Relaxed point defects in Y4C3 (I-43d)

Each is one defect in a periodic cell, named by the atoms that it adds and removes. Nearby atoms may have rearranged, and its site needn't be the most stable one. Unless it was free, the lattice is the bulk crystal's, which may come from another functional.

One C vacancy (C23Y32, charge +4), relaxed in r2SCAN:
55
Lattice="-7.879 -7.879 0 -7.879 0 -7.879 0 -7.879 -7.879" pbc="T T T"
Y -15.454 -15.333 -15.437
Y -10.169 -9.442 -14.142
C -10.762 -11.762 -13.814
Y -13.424 -13.244 -13.291
C -7.816 -5.954 -12.92
Y -8.201 -11.442 -12.178
Y -7.547 -8.27 -12.141
C -13.784 -11.016 -11.865
C -9.843 -8.829 -11.806
Y -11.401 -11.441 -11.474
Y -12.165 -8.22 -11.477
Y -4.278 -8.386 -11.288
C -11.826 -13.853 -11.092
Y -9.538 -14.168 -10.221
Y -6.212 -5.533 -10.166
Y -9.472 -6.3 -10.147
C -8.894 -11.83 -9.852
C -6.934 -7.827 -9.81
C -8.887 -3.973 -9.844
Y -14.134 -10.208 -9.532
Y -6.347 -10.148 -9.472
Y -9.522 -9.477 -9.461
C -3.963 -9.815 -9.016
C -11.861 -9.82 -8.753
Y -12.216 -7.41 -8.416
Y -11.371 -12.174 -8.208
Y -4.311 -7.551 -8.2
Y -11.48 -4.243 -8.243
C -2.006 -6.914 -7.9
C -5.869 -13.007 -7.84
C -9.937 -7.049 -7.816
C -5.87 -4.811 -7.839
Y -8.181 -12.198 -7.504
Y -7.535 -7.5 -7.484
Y -8.243 -4.255 -7.504
C -7.837 -9.857 -6.934
C -7.808 -1.921 -6.882
Y -5.541 -2.513 -6.404
Y -10.127 -9.502 -6.319
Y -5.549 -10.188 -6.236
C -4.92 -7.904 -5.91
C -2.901 -3.963 -5.9
Y -5.534 -5.605 -5.57
Y -2.314 -6.282 -5.544
Y -10.169 -6.211 -5.504
C -7.861 -5.892 -4.96
Y -8.289 -11.518 -4.293
Y -7.536 -8.227 -4.312
C -9.874 -8.876 -3.973
C -5.888 -2.691 -4.002
Y -3.61 -3.6 -3.578
C -3.954 -5.943 -2.838
Y -6.308 -5.561 -2.338
C -6.901 -7.875 -2.021
Y -1.579 -1.624 -1.628

One C vacancy (C23Y32, charge +3, atomic moments summing to 0.5 μB), relaxed in r2SCAN:
55
Lattice="-7.879 -7.879 0 -7.879 0 -7.879 0 -7.879 -7.879" pbc="T T T"
Y -15.451 -15.349 -15.445
Y -10.172 -9.466 -14.142
C -10.798 -11.771 -13.815
Y -13.431 -13.283 -13.306
C -7.832 -5.946 -12.877
Y -8.205 -11.44 -12.17
Y -7.549 -8.259 -12.131
C -13.782 -11.003 -11.86
C -9.839 -8.872 -11.804
Y -11.411 -11.443 -11.481
Y -12.157 -8.223 -11.478
Y -4.275 -8.358 -11.321
C -11.826 -13.845 -11.062
Y -9.534 -14.16 -10.221
Y -9.474 -6.28 -10.16
Y -6.218 -5.534 -10.176
C -8.881 -11.834 -9.85
C -6.923 -7.833 -9.815
C -8.872 -3.965 -9.846
Y -14.133 -10.204 -9.528
Y -6.329 -10.151 -9.479
Y -9.522 -9.492 -9.462
C -3.963 -9.818 -9.002
C -11.852 -9.814 -8.734
Y -12.198 -7.426 -8.378
Y -11.387 -12.175 -8.203
Y -4.31 -7.55 -8.201
Y -11.482 -4.258 -8.245
C -2.001 -6.908 -7.902
C -5.869 -13.011 -7.838
C -9.921 -6.981 -7.837
C -5.87 -4.818 -7.846
Y -8.177 -12.198 -7.517
Y -7.538 -7.503 -7.502
Y -8.239 -4.268 -7.513
C -7.846 -9.858 -6.943
C -7.819 -1.937 -6.911
Y -5.556 -2.481 -6.387
Y -10.132 -9.512 -6.305
Y -5.552 -10.18 -6.236
C -4.917 -7.898 -5.901
C -2.9 -3.959 -5.898
Y -2.317 -6.275 -5.554
Y -5.534 -5.597 -5.567
Y -10.167 -6.204 -5.519
C -7.862 -5.886 -4.951
Y -8.28 -11.506 -4.29
Y -7.534 -8.217 -4.309
C -9.873 -8.872 -3.968
C -5.894 -2.724 -4
Y -3.612 -3.594 -3.577
C -3.954 -5.937 -2.86
Y -6.3 -5.567 -2.333
C -6.904 -7.88 -2.016
Y -1.583 -1.629 -1.627

One C vacancy (C23Y32, charge +1, atomic moments summing to 0.6 μB), relaxed in r2SCAN:
55
Lattice="-7.879 -7.879 0 -7.879 0 -7.879 0 -7.879 -7.879" pbc="T T T"
Y -15.46 -15.374 -15.434
Y -10.188 -9.47 -14.136
C -10.809 -11.785 -13.816
Y -13.442 -13.4 -13.368
C -7.888 -5.92 -12.832
Y -8.229 -11.45 -12.168
Y -7.567 -8.228 -12.142
C -13.791 -10.968 -11.832
C -9.852 -8.906 -11.8
Y -11.439 -11.451 -11.482
Y -4.265 -8.288 -11.427
Y -12.154 -8.216 -11.442
C -11.815 -13.83 -10.992
Y -9.522 -14.157 -10.215
Y -9.494 -6.265 -10.179
Y -6.226 -5.525 -10.199
C -8.873 -11.84 -9.843
C -6.874 -7.839 -9.842
C -8.87 -3.96 -9.843
Y -14.142 -10.203 -9.501
Y -6.303 -10.16 -9.497
Y -9.504 -9.5 -9.46
C -3.956 -9.849 -8.981
C -11.832 -9.813 -8.818
Y -11.419 -12.155 -8.209
Y -4.314 -7.562 -8.226
Y -12.189 -7.494 -8.243
Y -11.472 -4.283 -8.239
C -9.866 -6.931 -7.874
C -2.019 -6.896 -7.898
C -5.875 -4.84 -7.872
C -5.88 -12.954 -7.846
Y -8.189 -12.195 -7.519
Y -7.528 -7.508 -7.524
Y -8.23 -4.283 -7.518
C -7.828 -9.853 -6.979
C -7.87 -1.959 -6.936
Y -10.118 -9.508 -6.269
Y -5.574 -2.365 -6.312
Y -5.556 -10.208 -6.226
C -4.912 -7.9 -5.9
C -2.917 -3.936 -5.904
Y -2.338 -6.258 -5.559
Y -5.537 -5.567 -5.565
Y -10.162 -6.226 -5.541
C -7.851 -5.891 -4.937
Y -8.267 -11.495 -4.277
Y -7.512 -8.209 -4.296
C -5.916 -2.863 -3.989
C -9.819 -8.878 -3.947
Y -3.603 -3.565 -3.58
C -3.945 -5.907 -2.926
Y -6.269 -5.558 -2.329
C -6.888 -7.878 -1.997
Y -1.595 -1.632 -1.615

One Y vacancy (C24Y31, charge -3), loosely relaxed in r2SCAN:
55
Lattice="-7.879 -7.879 0 -7.879 0 -7.879 0 -7.879 -7.879" pbc="T T T"
Y -10.158 -9.519 -14.143
C -10.849 -11.799 -13.804
Y -13.524 -13.522 -13.512
C -7.898 -5.868 -12.584
Y -7.567 -8.234 -12.283
Y -8.206 -11.456 -12.221
C -13.802 -10.921 -11.826
C -9.852 -8.877 -11.829
Y -11.483 -11.465 -11.495
Y -12.205 -8.195 -11.455
Y -4.252 -8.241 -11.409
C -11.807 -13.784 -10.925
Y -6.254 -5.564 -10.266
Y -9.54 -14.141 -10.167
Y -9.487 -6.254 -10.215
C -8.831 -11.848 -9.869
C -6.916 -7.891 -9.89
C -8.899 -3.884 -9.806
Y -14.141 -10.169 -9.541
Y -6.267 -10.207 -9.502
Y -9.496 -9.517 -9.499
C -11.831 -9.866 -8.879
C -3.886 -9.806 -8.924
Y -11.451 -12.218 -8.192
Y -12.316 -7.576 -8.245
Y -4.363 -7.515 -8.174
Y -11.414 -4.254 -8.243
C -5.857 -12.583 -7.89
C -9.896 -6.949 -7.917
C -2.243 -6.574 -7.887
C -5.869 -5.062 -7.903
Y -8.24 -12.301 -7.568
Y -7.556 -7.533 -7.545
Y -8.18 -4.346 -7.506
C -7.897 -9.882 -6.943
C -7.874 -2.206 -6.602
Y -5.587 -10.277 -6.27
Y -10.212 -9.47 -6.251
Y -5.538 -2.293 -6.234
C -12.581 -7.899 -5.864
C -5.052 -7.914 -5.882
C -2.946 -3.902 -5.874
Y -10.277 -6.268 -5.59
Y -2.294 -6.233 -5.544
Y -5.547 -5.556 -5.544
C -7.903 -5.878 -5.082
Y -7.497 -8.173 -4.357
Y -8.259 -11.422 -4.273
C -9.793 -8.885 -3.886
C -5.874 -3 -3.921
Y -3.563 -3.55 -3.561
C -3.901 -5.872 -2.996
Y -6.221 -5.531 -2.289
C -6.585 -7.882 -2.216
Y -1.556 -1.556 -1.555

One interstitial C atom (C25Y32, charge +2), loosely relaxed in r2SCAN:
57
Lattice="-7.879 -7.879 0 -7.879 0 -7.879 0 -7.879 -7.879" pbc="T T T"
Y -15.424 -15.451 -15.455
Y -10.216 -9.525 -14.14
C -10.899 -11.862 -13.79
Y -13.3 -13.395 -13.46
C -7.906 -5.978 -13.482
Y -8.267 -11.543 -12.185
C -7.857 -5.931 -12.201
Y -7.432 -8.416 -12.144
C -13.861 -10.979 -11.843
C -9.806 -8.816 -11.837
Y -4.285 -8.274 -11.475
Y -11.487 -11.484 -11.442
Y -12.178 -8.27 -11.428
C -11.818 -13.816 -10.895
Y -9.53 -14.188 -10.209
Y -9.541 -6.312 -10.203
Y -6.248 -5.564 -10.204
C -8.904 -11.87 -9.866
C -6.812 -7.923 -9.87
C -8.977 -3.961 -9.848
Y -6.28 -10.26 -9.465
Y -14.171 -10.245 -9.513
Y -9.506 -9.523 -9.499
C -11.839 -9.891 -8.911
C -3.969 -9.891 -8.907
Y -4.369 -7.588 -8.275
Y -11.441 -4.304 -8.276
Y -11.474 -12.198 -8.231
Y -12.208 -7.575 -8.232
C -5.896 -12.76 -7.883
C -2.028 -7.051 -7.906
C -9.88 -6.967 -7.899
C -5.917 -4.937 -7.884
Y -8.255 -12.194 -7.554
Y -7.551 -7.549 -7.552
Y -8.246 -4.33 -7.541
C -7.881 -9.864 -6.953
C -7.9 -2.017 -6.948
Y -5.577 -10.239 -6.261
Y -10.192 -9.51 -6.304
Y -5.598 -2.369 -6.301
C -12.89 -7.894 -5.917
C -4.872 -7.908 -5.902
C -2.854 -4 -5.927
Y -2.505 -6.378 -5.601
Y -10.204 -6.29 -5.571
Y -5.601 -5.601 -5.559
C -7.901 -5.951 -4.984
Y -8.368 -11.361 -4.253
Y -7.535 -8.229 -4.307
C -9.824 -8.985 -3.96
C -5.965 -2.94 -3.966
Y -3.622 -3.612 -3.607
C -3.969 -5.943 -3.007
Y -6.266 -5.573 -2.33
C -6.862 -7.9 -2.004
Y -1.657 -1.623 -1.574

One interstitial C atom (C25Y32, charge +4), loosely relaxed in r2SCAN:
57
Lattice="-7.879 -7.879 0 -7.879 0 -7.879 0 -7.879 -7.879" pbc="T T T"
Y -15.424 -15.392 -15.414
Y -10.167 -9.388 -14.159
C -10.686 -11.709 -13.721
Y -13.51 -13.425 -13.32
C -8.096 -6.175 -12.648
C -8.862 -7.22 -12.329
Y -8.302 -11.583 -12.188
Y -6.99 -8.605 -12.127
C -13.906 -11.136 -11.889
C -9.62 -8.241 -11.886
Y -11.544 -11.482 -11.434
Y -4.127 -8.212 -11.378
Y -12.202 -8.124 -11.339
C -11.779 -13.767 -10.865
Y -9.495 -14.117 -10.165
Y -6.284 -5.534 -10.153
Y -9.593 -6.18 -10.144
C -8.864 -11.761 -9.837
C -6.66 -7.926 -9.808
C -8.757 -3.965 -9.835
Y -14.214 -10.224 -9.573
Y -9.442 -9.43 -9.454
Y -6.283 -10.252 -9.39
C -11.806 -9.825 -9.158
C -3.931 -9.901 -8.844
Y -11.468 -12.1 -8.305
Y -4.387 -7.571 -8.263
Y -12.252 -7.568 -8.171
Y -11.504 -4.274 -8.12
C -9.914 -6.962 -7.879
C -2.006 -6.976 -7.905
C -5.885 -4.881 -7.843
C -5.942 -12.864 -7.749
Y -8.293 -12.123 -7.522
Y -7.558 -7.476 -7.539
Y -8.245 -4.274 -7.483
C -7.882 -9.805 -7.022
C -7.858 -1.959 -6.973
Y -5.537 -2.451 -6.338
Y -5.601 -10.191 -6.197
Y -10.166 -9.405 -6.247
C -2.918 -3.835 -5.995
C -12.865 -7.917 -5.809
C -4.826 -7.869 -5.84
Y -2.698 -6.179 -5.738
Y -10.265 -6.226 -5.564
Y -5.656 -5.578 -5.499
C -7.941 -5.943 -4.991
Y -8.399 -11.441 -4.27
Y -7.556 -8.195 -4.254
C -5.989 -2.976 -3.957
C -9.77 -9.029 -3.892
Y -3.667 -3.502 -3.606
C -3.985 -5.822 -3.006
Y -6.255 -5.497 -2.261
C -6.754 -7.847 -1.992
Y -1.619 -1.666 -1.54

One interstitial C atom (C25Y32, charge -2), loosely relaxed in r2SCAN:
57
Lattice="-7.879 -7.879 0 -7.879 0 -7.879 0 -7.879 -7.879" pbc="T T T"
Y -15.501 -15.387 -15.461
Y -10.212 -9.484 -14.159
C -10.735 -11.834 -13.819
C -7.906 -6.061 -13.56
Y -13.494 -13.517 -13.426
Y -8.282 -11.5 -12.188
Y -7.575 -8.253 -12.202
C -7.921 -5.943 -12.072
C -13.819 -10.871 -11.843
C -9.868 -8.958 -11.822
Y -11.489 -11.481 -11.511
Y -12.198 -8.255 -11.47
Y -4.325 -8.26 -11.451
C -11.858 -13.798 -10.923
Y -9.57 -14.17 -10.26
Y -9.504 -6.241 -10.186
Y -6.297 -5.622 -10.194
C -8.924 -11.858 -9.887
C -6.733 -7.97 -9.766
C -8.973 -3.909 -9.759
Y -6.272 -10.291 -9.516
Y -14.17 -10.241 -9.511
Y -9.533 -9.533 -9.491
C -11.846 -9.906 -8.879
C -3.962 -9.897 -8.902
Y -12.229 -7.583 -8.261
Y -4.384 -7.602 -8.255
Y -11.469 -12.21 -8.236
Y -11.433 -4.289 -8.249
C -5.86 -12.738 -7.961
C -2.079 -7.01 -8.017
C -9.878 -7.062 -7.887
C -5.91 -4.899 -7.857
Y -8.213 -12.227 -7.562
Y -7.542 -7.58 -7.53
Y -8.248 -4.28 -7.505
C -7.89 -9.902 -6.896
C -7.885 -1.962 -6.907
Y -5.595 -10.268 -6.282
Y -10.214 -9.508 -6.266
Y -5.586 -2.338 -6.272
C -12.718 -7.923 -5.915
C -4.962 -7.932 -5.914
C -2.926 -3.97 -5.929
Y -10.247 -6.311 -5.591
Y -2.345 -6.291 -5.555
Y -5.575 -5.587 -5.552
C -7.904 -5.955 -4.962
Y -8.263 -11.516 -4.314
Y -7.531 -8.268 -4.298
C -5.925 -3.056 -3.973
C -9.855 -8.874 -3.94
Y -3.589 -3.611 -3.603
C -3.93 -5.938 -3.007
Y -6.241 -5.566 -2.347
C -6.758 -7.91 -2.032
Y -1.668 -1.599 -1.606

One interstitial C atom (C25Y32, charge +1, atomic moments summing to 0.7 μB), loosely relaxed in r2SCAN:
57
Lattice="-7.879 -7.879 0 -7.879 0 -7.879 0 -7.879 -7.879" pbc="T T T"
Y -15.438 -15.43 -15.46
Y -10.206 -9.506 -14.132
C -10.842 -11.844 -13.785
C -7.902 -5.961 -13.532
Y -13.375 -13.453 -13.438
Y -8.275 -11.544 -12.182
C -7.879 -5.945 -12.213
Y -7.448 -8.397 -12.13
C -13.863 -10.952 -11.845
C -9.808 -8.838 -11.828
Y -11.5 -11.488 -11.454
Y -4.286 -8.284 -11.463
Y -12.172 -8.274 -11.443
C -11.829 -13.822 -10.923
Y -9.544 -14.191 -10.211
Y -9.538 -6.298 -10.201
Y -6.259 -5.581 -10.202
C -8.913 -11.874 -9.872
C -6.831 -7.929 -9.849
C -8.942 -3.96 -9.837
Y -6.275 -10.265 -9.46
Y -14.172 -10.247 -9.508
Y -9.503 -9.524 -9.49
C -11.836 -9.89 -8.924
C -3.961 -9.889 -8.921
Y -11.471 -12.197 -8.238
Y -12.211 -7.578 -8.24
Y -4.366 -7.598 -8.249
Y -11.438 -4.293 -8.249
C -5.877 -12.732 -7.93
C -2.042 -7.057 -7.939
C -9.887 -6.99 -7.89
C -5.908 -4.912 -7.878
Y -8.239 -12.214 -7.566
Y -7.553 -7.555 -7.533
Y -8.241 -4.327 -7.522
C -7.887 -9.881 -6.957
C -7.895 -2.001 -6.955
Y -5.584 -10.257 -6.26
Y -10.196 -9.513 -6.292
Y -5.595 -2.369 -6.297
C -12.835 -7.911 -5.918
C -4.926 -7.927 -5.898
C -2.917 -3.987 -5.924
Y -10.226 -6.293 -5.569
Y -2.427 -6.327 -5.565
Y -5.582 -5.602 -5.559
C -7.902 -5.952 -4.999
Y -7.526 -8.231 -4.302
Y -8.358 -11.381 -4.25
C -9.821 -8.982 -3.951
C -5.97 -2.927 -3.963
Y -3.627 -3.598 -3.593
C -3.961 -5.94 -3.047
Y -6.252 -5.566 -2.332
C -6.854 -7.893 -2.004
Y -1.648 -1.627 -1.571

One interstitial C atom (C25Y32, charge +3, atomic moments summing to 0.7 μB), loosely relaxed in r2SCAN:
57
Lattice="-7.879 -7.879 0 -7.879 0 -7.879 0 -7.879 -7.879" pbc="T T T"
Y -15.42 -15.396 -15.412
Y -10.152 -9.378 -14.125
C -10.673 -11.713 -13.718
Y -13.503 -13.475 -13.33
C -8.012 -6.159 -12.649
C -8.873 -7.147 -12.318
Y -8.286 -11.587 -12.176
Y -7.091 -8.551 -12.103
C -13.895 -11.115 -11.891
C -9.691 -8.153 -11.896
Y -11.547 -11.498 -11.438
Y -4.165 -8.226 -11.394
Y -12.212 -8.121 -11.36
C -11.796 -13.774 -10.865
Y -9.521 -14.142 -10.158
Y -9.614 -6.168 -10.134
Y -6.291 -5.539 -10.148
C -8.864 -11.818 -9.822
C -6.672 -7.918 -9.795
C -8.736 -3.957 -9.838
Y -14.213 -10.234 -9.569
Y -9.42 -9.453 -9.494
Y -6.287 -10.246 -9.415
C -11.786 -9.829 -9.192
C -3.941 -9.913 -8.842
Y -11.465 -12.092 -8.304
Y -4.391 -7.581 -8.272
Y -12.238 -7.579 -8.195
Y -11.509 -4.284 -8.116
C -2.008 -7.007 -7.901
C -9.908 -6.933 -7.88
C -5.943 -12.877 -7.751
C -5.876 -4.877 -7.847
Y -8.289 -12.121 -7.509
Y -7.561 -7.475 -7.525
Y -8.237 -4.268 -7.473
C -7.877 -9.806 -7.01
C -7.859 -1.947 -6.945
Y -10.178 -9.403 -6.254
Y -5.539 -2.42 -6.315
Y -5.598 -10.19 -6.202
C -2.912 -3.83 -5.99
C -4.838 -7.863 -5.854
C -12.763 -7.948 -5.847
Y -2.695 -6.184 -5.733
Y -10.269 -6.235 -5.566
Y -5.66 -5.565 -5.506
C -7.933 -5.967 -5.004
Y -8.383 -11.436 -4.275
Y -7.552 -8.207 -4.255
C -5.965 -2.989 -3.971
C -9.777 -9.026 -3.892
Y -3.661 -3.516 -3.598
C -4.003 -5.818 -2.976
Y -6.271 -5.504 -2.254
C -6.759 -7.854 -1.99
Y -1.626 -1.667 -1.536

One interstitial C atom (C25Y32, charge -1, atomic moments summing to 0.7 μB), loosely relaxed in r2SCAN:
57
Lattice="-7.879 -7.879 0 -7.879 0 -7.879 0 -7.879 -7.879" pbc="T T T"
Y -15.478 -15.403 -15.465
Y -10.201 -9.489 -14.138
C -10.778 -11.829 -13.797
C -7.901 -6.005 -13.569
Y -13.461 -13.513 -13.426
Y -8.284 -11.531 -12.188
Y -7.513 -8.303 -12.165
C -7.91 -5.941 -12.155
C -13.847 -10.915 -11.846
C -9.828 -8.883 -11.821
Y -11.501 -11.488 -11.48
Y -12.18 -8.263 -11.455
Y -4.304 -8.275 -11.453
C -11.852 -13.813 -10.925
Y -9.564 -14.184 -10.244
Y -9.513 -6.262 -10.193
Y -6.285 -5.604 -10.197
C -8.936 -11.866 -9.885
C -6.811 -7.952 -9.809
C -8.93 -3.927 -9.793
Y -14.168 -10.253 -9.509
Y -6.276 -10.276 -9.482
Y -9.513 -9.523 -9.486
C -11.837 -9.898 -8.914
C -3.961 -9.889 -8.921
Y -12.213 -7.582 -8.256
Y -11.476 -12.203 -8.244
Y -4.376 -7.601 -8.24
Y -11.436 -4.288 -8.242
C -5.862 -12.721 -7.968
C -2.065 -7.056 -8.002
C -9.881 -7.021 -7.883
C -5.914 -4.901 -7.865
Y -8.215 -12.234 -7.567
Y -7.548 -7.576 -7.525
Y -8.248 -4.298 -7.505
C -7.898 -9.903 -6.92
C -7.882 -1.974 -6.917
Y -5.6 -10.27 -6.273
Y -10.208 -9.511 -6.27
Y -5.583 -2.358 -6.276
C -12.741 -7.932 -5.918
C -4.965 -7.942 -5.902
C -2.968 -3.966 -5.927
Y -10.247 -6.301 -5.578
Y -2.355 -6.28 -5.553
Y -5.565 -5.597 -5.557
C -7.903 -5.956 -4.991
Y -8.306 -11.465 -4.275
Y -7.52 -8.244 -4.301
C -5.953 -2.995 -3.961
C -9.831 -8.925 -3.94
Y -3.611 -3.602 -3.589
C -3.938 -5.937 -3.032
Y -6.238 -5.563 -2.347
C -6.785 -7.903 -2.021
Y -1.655 -1.613 -1.584

One interstitial Y atom (C24Y33, charge +3), loosely relaxed in r2SCAN:
57
Lattice="-7.879 -7.879 0 -7.879 0 -7.879 0 -7.879 -7.879" pbc="T T T"
Y -10.539 -9.907 -14.277
C -11.195 -11.998 -13.809
Y -8.843 -7.867 -13.798
Y -13.464 -13.492 -13.436
C -7.961 -5.98 -12.609
Y -8.29 -11.389 -12.102
C -9.738 -9.08 -11.902
C -13.831 -10.937 -11.812
Y -7.185 -8.359 -11.756
Y -12.125 -8.223 -11.496
Y -11.51 -11.485 -11.431
Y -4.19 -8.194 -11.41
C -11.804 -13.78 -10.795
Y -9.462 -6.227 -10.282
Y -9.518 -14.12 -10.234
Y -6.226 -5.523 -10.165
C -8.912 -11.843 -9.837
C -8.852 -3.951 -9.841
C -6.542 -7.893 -9.657
Y -14.124 -10.222 -9.525
Y -9.488 -9.547 -9.463
Y -6.227 -10.26 -9.294
C -11.797 -9.859 -8.984
C -3.86 -9.955 -8.708
Y -12.076 -7.586 -8.268
Y -11.506 -4.481 -8.293
Y -11.472 -12.124 -8.247
Y -4.259 -7.555 -8.177
C -5.989 -12.976 -7.97
Y -15.058 -7.38 -7.966
C -9.824 -6.859 -7.934
C -5.916 -4.826 -7.888
C -1.893 -6.715 -7.818
Y -8.284 -12.258 -7.55
Y -8.212 -4.317 -7.563
Y -7.523 -7.554 -7.509
C -7.951 -1.888 -7.13
C -7.91 -9.896 -6.961
Y -5.66 -10.261 -6.204
Y -10.208 -9.454 -6.225
Y -5.597 -2.303 -6.232
C -12.696 -7.902 -5.906
C -5.035 -7.888 -5.898
C -3.242 -3.739 -5.886
Y -10.228 -6.273 -5.579
Y -5.664 -5.522 -5.599
Y -2.696 -5.874 -5.419
C -7.915 -5.849 -4.903
Y -7.508 -8.198 -4.309
Y -8.255 -11.448 -4.243
C -9.803 -8.879 -3.884
C -5.992 -2.792 -3.832
Y -3.633 -3.401 -3.515
C -3.857 -5.812 -3.147
Y -6.219 -5.474 -2.504
C -6.521 -7.846 -2.182
Y -1.563 -1.659 -1.535

One interstitial Y atom (C24Y33, charge +2, atomic moments summing to 0.7 μB), loosely relaxed in r2SCAN:
57
Lattice="-7.879 -7.879 0 -7.879 0 -7.879 0 -7.879 -7.879" pbc="T T T"
Y -10.544 -9.911 -14.294
C -11.214 -11.994 -13.808
Y -8.845 -7.87 -13.799
Y -13.47 -13.492 -13.437
C -7.966 -5.975 -12.612
Y -8.287 -11.382 -12.111
C -9.729 -9.089 -11.893
C -13.833 -10.957 -11.803
Y -7.177 -8.369 -11.753
Y -12.112 -8.22 -11.491
Y -11.502 -11.482 -11.436
Y -4.194 -8.181 -11.41
C -11.805 -13.772 -10.788
Y -9.455 -6.237 -10.287
Y -9.517 -14.12 -10.235
Y -6.232 -5.524 -10.168
C -8.906 -11.848 -9.836
C -8.859 -3.95 -9.845
C -6.553 -7.888 -9.652
Y -14.125 -10.218 -9.531
Y -9.477 -9.556 -9.459
Y -6.189 -10.283 -9.286
C -11.793 -9.868 -8.997
C -3.839 -9.928 -8.68
Y -12.071 -7.601 -8.264
Y -11.533 -4.494 -8.326
Y -11.466 -12.123 -8.246
Y -4.252 -7.552 -8.173
C -6.009 -13.01 -7.95
Y -15.041 -7.375 -7.96
C -9.824 -6.872 -7.935
C -5.914 -4.819 -7.899
C -1.891 -6.722 -7.822
Y -8.216 -4.323 -7.571
Y -8.279 -12.266 -7.543
Y -7.526 -7.566 -7.507
C -7.959 -1.899 -7.139
C -7.908 -9.908 -6.933
Y -5.654 -10.256 -6.184
Y -10.201 -9.458 -6.211
Y -5.61 -2.3 -6.229
C -12.686 -7.905 -5.908
C -5.052 -7.885 -5.892
C -3.252 -3.733 -5.885
Y -10.229 -6.262 -5.592
Y -5.664 -5.521 -5.618
Y -2.703 -5.867 -5.409
C -7.913 -5.842 -4.933
Y -7.507 -8.183 -4.306
Y -8.261 -11.447 -4.242
C -9.806 -8.843 -3.876
C -6.015 -2.752 -3.854
Y -3.662 -3.397 -3.49
C -3.832 -5.835 -3.162
Y -6.197 -5.452 -2.507
C -6.52 -7.849 -2.182
Y -1.564 -1.651 -1.537

C in place of one Y atom (C25Y31, charge +1), loosely relaxed in r2SCAN:
56
Lattice="-7.879 -7.879 0 -7.879 0 -7.879 0 -7.879 -7.879" pbc="T T T"
Y -10.158 -9.475 -14.151
C -10.628 -11.81 -13.771
Y -13.567 -13.591 -13.583
C -7.857 -5.882 -12.556
Y -8.25 -11.528 -12.081
Y -7.498 -8.225 -12.135
C -13.767 -10.596 -11.817
C -9.784 -8.814 -11.844
Y -11.514 -11.512 -11.509
Y -12.075 -8.266 -11.542
Y -4.282 -8.209 -11.461
C -11.818 -13.776 -10.628
Y -9.472 -14.17 -10.199
Y -9.482 -6.253 -10.208
Y -6.299 -5.575 -10.146
C -8.809 -3.971 -9.868
C -8.876 -11.839 -9.806
C -6.944 -7.872 -9.81
Y -14.152 -10.184 -9.461
Y -6.244 -10.206 -9.486
Y -9.45 -9.469 -9.467
C -3.963 -9.859 -8.848
C -11.825 -9.803 -8.844
Y -11.498 -12.075 -8.252
Y -4.107 -7.559 -8.266
Y -12.133 -7.523 -8.235
Y -11.45 -4.282 -8.194
C -5.876 -12.538 -7.863
C -1.622 -7.485 -7.885
C -9.823 -6.909 -7.876
C -5.95 -4.67 -7.837
Y -8.257 -4.131 -7.554
Y -8.221 -12.164 -7.523
Y -7.516 -7.518 -7.496
C -7.868 -1.612 -7.474
C -7.885 -9.831 -6.954
Y -5.574 -10.177 -6.317
Y -5.634 -2.157 -6.349
Y -10.201 -9.494 -6.227
C -4.721 -7.839 -5.979
C -12.528 -7.865 -5.888
C -2.829 -4.027 -5.927
Y -10.158 -6.311 -5.567
Y -2.15 -6.336 -5.633
Y -5.542 -5.56 -5.569
C -7.815 -5.962 -4.717
Y -8.185 -11.457 -4.287
Y -7.52 -8.253 -4.1
C -9.831 -8.757 -3.97
C -5.949 -2.806 -4.038
Y -3.684 -3.678 -3.655
C -4.03 -5.951 -2.829
Y -6.34 -5.641 -2.146
Y -1.7 -1.718 -1.719
C -7.461 -7.85 -1.575
C -0.285 -0.278 -0.29

C in place of one Y atom (C25Y31, charge -1), loosely relaxed in r2SCAN:
56
Lattice="-7.879 -7.879 0 -7.879 0 -7.879 0 -7.879 -7.879" pbc="T T T"
Y -10.124 -9.542 -14.117
C -10.876 -11.829 -13.805
Y -13.539 -13.492 -13.528
C -7.925 -5.868 -12.555
Y -7.552 -8.204 -12.257
Y -8.171 -11.398 -12.22
C -13.766 -10.959 -11.822
C -9.819 -8.919 -11.795
Y -11.452 -11.476 -11.485
Y -12.179 -8.208 -11.442
Y -4.212 -8.199 -11.389
C -11.703 -13.779 -10.74
Y -9.372 -14.071 -10.352
Y -6.226 -5.528 -10.253
Y -9.449 -6.226 -10.164
C -8.72 -11.828 -9.868
C -6.789 -7.882 -9.867
C -8.821 -3.887 -9.772
Y -6.259 -10.226 -9.519
Y -14.139 -10.148 -9.549
Y -9.504 -9.493 -9.477
C -11.832 -9.873 -8.855
C -3.882 -9.796 -8.938
Y -11.486 -12.166 -8.206
Y -12.32 -7.573 -8.229
Y -4.427 -7.523 -8.225
Y -11.404 -4.235 -8.242
C -5.837 -12.572 -7.893
C -9.868 -7.037 -7.92
C -2.076 -6.275 -7.921
C -5.839 -5.137 -7.87
C -1.843 -7.508 -7.738
Y -8.203 -12.2 -7.551
Y -7.537 -7.534 -7.558
Y -8.131 -4.337 -7.488
C -7.853 -9.864 -6.887
C -7.825 -2.235 -6.563
Y -5.525 -10.266 -6.266
Y -10.189 -9.443 -6.26
Y -5.504 -2.257 -6.209
C -4.938 -7.898 -5.911
C -2.932 -3.927 -5.892
C -12.554 -7.846 -5.841
Y -10.279 -6.271 -5.647
Y -5.553 -5.547 -5.506
Y -2.336 -6.188 -5.378
C -7.935 -5.891 -4.934
Y -7.483 -8.206 -4.355
Y -8.239 -11.408 -4.264
C -9.772 -8.948 -3.892
C -5.83 -3.031 -3.927
Y -3.526 -3.5 -3.566
C -3.816 -5.866 -3.097
Y -6.167 -5.505 -2.312
C -6.528 -7.863 -2.226
Y -1.546 -1.587 -1.549
